Relaxed surfaces of RhSn (P-62m)

Miller indices refer to the conventional cell with roughly a = 5.6 Å, c = 4.3 Å. A slab's termination, or an adsorbate's site, needn't be the most stable one. Unless it was free, the lattice is the bulk crystal's, which may come from another functional.

A (0001) slab (24 Rh and 24 Sn atoms), relaxed in r2SCAN:
48
Lattice="5.6101 0 0 0 9.717 0 0 0 31.4895" pbc="T T F"
Sn 2.785 1.532 7.26
Sn 5.59 3.326 7.26
Sn 2.807 5.015 9.161
Sn 0.002 9.56 9.161
Rh 1.19 2.177 9.321
Rh 3.995 2.682 9.321
Rh 0.166 4.88 9.347
Rh 2.971 9.696 9.347
Rh 4.246 7.219 9.449
Rh 1.441 7.356 9.449
Sn 2.778 1.601 11.434
Sn 5.583 3.258 11.434
Sn 0.047 6.482 11.481
Sn 2.852 8.093 11.481
Rh 1.28 2.245 13.584
Rh 4.085 2.614 13.584
Rh 0.199 4.86 13.596
Sn 2.807 4.874 13.593
Rh 4.134 7.128 13.626
Rh 1.329 7.448 13.626
Sn 0.002 9.701 13.593
Rh 3.004 9.715 13.596
Sn 2.807 1.612 15.717
Sn 0.002 3.246 15.717
Sn 0.002 6.471 15.772
Sn 2.807 8.105 15.772
Sn 0.002 0.016 17.897
Rh 3.004 0.002 17.894
Rh 1.329 2.269 17.864
Rh 4.134 2.589 17.864
Sn 2.807 4.843 17.897
Rh 0.199 4.857 17.894
Rh 4.085 7.103 17.905
Rh 1.28 7.472 17.905
Sn 2.852 1.624 20.008
Sn 0.047 3.235 20.008
Sn 5.583 6.459 20.056
Sn 2.778 8.116 20.056
Rh 1.441 2.361 22.04
Rh 4.246 2.498 22.04
Rh 2.971 0.021 22.143
Rh 0.166 4.837 22.143
Rh 3.995 7.035 22.168
Rh 1.19 7.54 22.168
Sn 0.002 0.157 22.329
Sn 2.807 4.702 22.329
Sn 5.59 6.391 24.23
Sn 2.785 8.185 24.23

A (0001) slab (12 Rh and 12 Sn atoms), relaxed in r2SCAN with the first 12 atoms held:
24
Lattice="5.6101 0 0 -2.805 4.8585 0 0 0 29.3458" pbc="T T F"
Sn 0 0 11.457
Rh 3.006 0 11.457
Rh 1.302 2.255 11.457
Rh -1.503 2.603 11.457
Sn 2.805 1.619 13.601
Sn 0 3.239 13.601
Sn 0 0 15.745
Rh 3.006 0 15.745
Rh 1.302 2.255 15.745
Rh -1.503 2.603 15.745
Sn 2.805 1.619 17.888
Sn 0 3.239 17.888
Sn 0 0 6.99
Rh 2.926 0 7.267
Rh 1.342 2.325 7.267
Rh -1.463 2.534 7.267
Sn 2.805 1.619 9.294
Sn 0 3.239 9.294
Rh 3.016 0 20.029
Rh 1.297 2.246 20.029
Rh -1.508 2.612 20.029
Sn 0 0 20.097
Sn 2.805 1.619 22.201
Sn 0 3.239 22.201

A (10-10) slab (18 Rh and 18 Sn atoms), relaxed in r2SCAN:
36
Lattice="5.6101 0 0 0 8.5748 0 0 0 28.9155" pbc="T T F"
Sn 0.005 0 7.329
Rh 2.698 0 7.263
Sn 2.775 2.186 8.696
Sn 2.775 6.389 8.696
Rh 4.214 0 9.551
Rh 1.436 0 9.718
Rh 4.123 4.287 9.682
Rh 1.472 4.287 9.8
Sn 5.582 2.163 10.34
Sn 5.582 6.412 10.34
Sn 2.821 0 11.989
Rh 5.459 0 12.022
Sn 2.843 4.287 12.048
Rh 5.484 4.287 12.045
Sn 0.052 2.135 13.633
Sn 0.052 6.44 13.633
Rh 1.567 0 14.273
Rh 1.551 4.287 14.286
Rh 4.356 0 14.629
Rh 4.372 4.287 14.642
Sn 2.857 2.152 15.283
Sn 2.857 6.422 15.283
Sn 0.038 0 16.868
Rh 2.679 0 16.871
Sn 0.016 4.287 16.927
Rh 2.654 4.287 16.894
Sn 2.777 2.124 18.576
Sn 2.777 6.451 18.576
Rh 4.277 0 19.115
Rh 1.318 0 19.233
Rh 4.241 4.287 19.198
Rh 1.409 4.287 19.364
Sn 5.58 2.102 20.22
Sn 5.58 6.473 20.22
Sn 2.81 4.287 21.587
Rh 5.503 4.287 21.652

A (20-21) slab (15 Rh and 15 Sn atoms), relaxed in r2SCAN with the first 8 atoms held:
30
Lattice="5.6101 0 0 2.805 9.8555 0 0 0 23.4987" pbc="T T F"
Sn 5.61 7.192 9.988
Sn 2.805 6.394 11.397
Rh 4.107 8.744 11.598
Rh 3.006 3.73 11.749
Sn 5.61 3.73 11.749
Rh 6.912 8.572 11.901
Sn 2.805 1.067 12.102
Sn 5.61 0.268 13.511
Sn 5.631 8.907 7.108
Sn 2.806 6.079 7.607
Rh 5.748 6.288 7.576
Rh 4.339 1.199 7.675
Sn 5.655 3.554 7.682
Rh 1.341 1.157 7.759
Sn 2.845 2.679 9.233
Rh 4.176 4.961 9.532
Sn 2.811 9.781 9.611
Rh 6.948 4.844 9.744
Rh 5.77 9.844 9.652
Rh 1.337 2.617 13.755
Rh 2.966 7.471 13.847
Sn 5.616 7.536 13.888
Rh 4.176 2.499 13.967
Sn 2.844 4.781 14.265
Rh 6.95 6.303 15.74
Sn 5.652 3.906 15.817
Rh 4.338 6.26 15.824
Rh 5.747 1.172 15.922
Sn 2.805 1.382 15.892
Sn 2.826 8.408 16.391

A (11-21) slab (15 Rh and 15 Sn atoms), relaxed in r2SCAN with the first 12 atoms held:
30
Lattice="7.0608 0 0 0.3746 7.0509 0 0 0 24.9028" pbc="T T F"
Rh 3.638 0.342 10.607
Rh 0.534 3.615 10.607
Sn 6.134 1.353 10.691
Sn 1.676 6.053 10.691
Sn 5.207 4.937 11.865
Rh 1.409 1.336 12.033
Sn 3.905 1.471 13.038
Rh 6.241 2.811 12.954
Sn 1.676 3.821 13.038
Rh 3.138 6.083 12.954
Sn 0.375 0.355 14.212
Rh 4.012 3.805 14.38
Sn 7.225 6.851 7.317
Rh 3.773 3.577 7.591
Rh 4.978 1.246 8.319
Sn 6.264 3.578 8.25
Rh 1.509 4.905 8.319
Sn 3.905 6.066 8.25
Sn 2.596 2.461 9.546
Rh 6.249 5.925 9.695
Rh 5.331 1.512 15.291
Rh 1.793 5.243 15.291
Sn 6.475 3.941 15.419
Sn 4.279 6.257 15.419
Sn 3.022 2.866 16.583
Rh 6.743 6.394 16.562
Rh 3.89 0.669 17.542
Rh 0.874 3.849 17.542
Sn 6.397 1.698 17.8
Sn 2.035 6.298 17.8
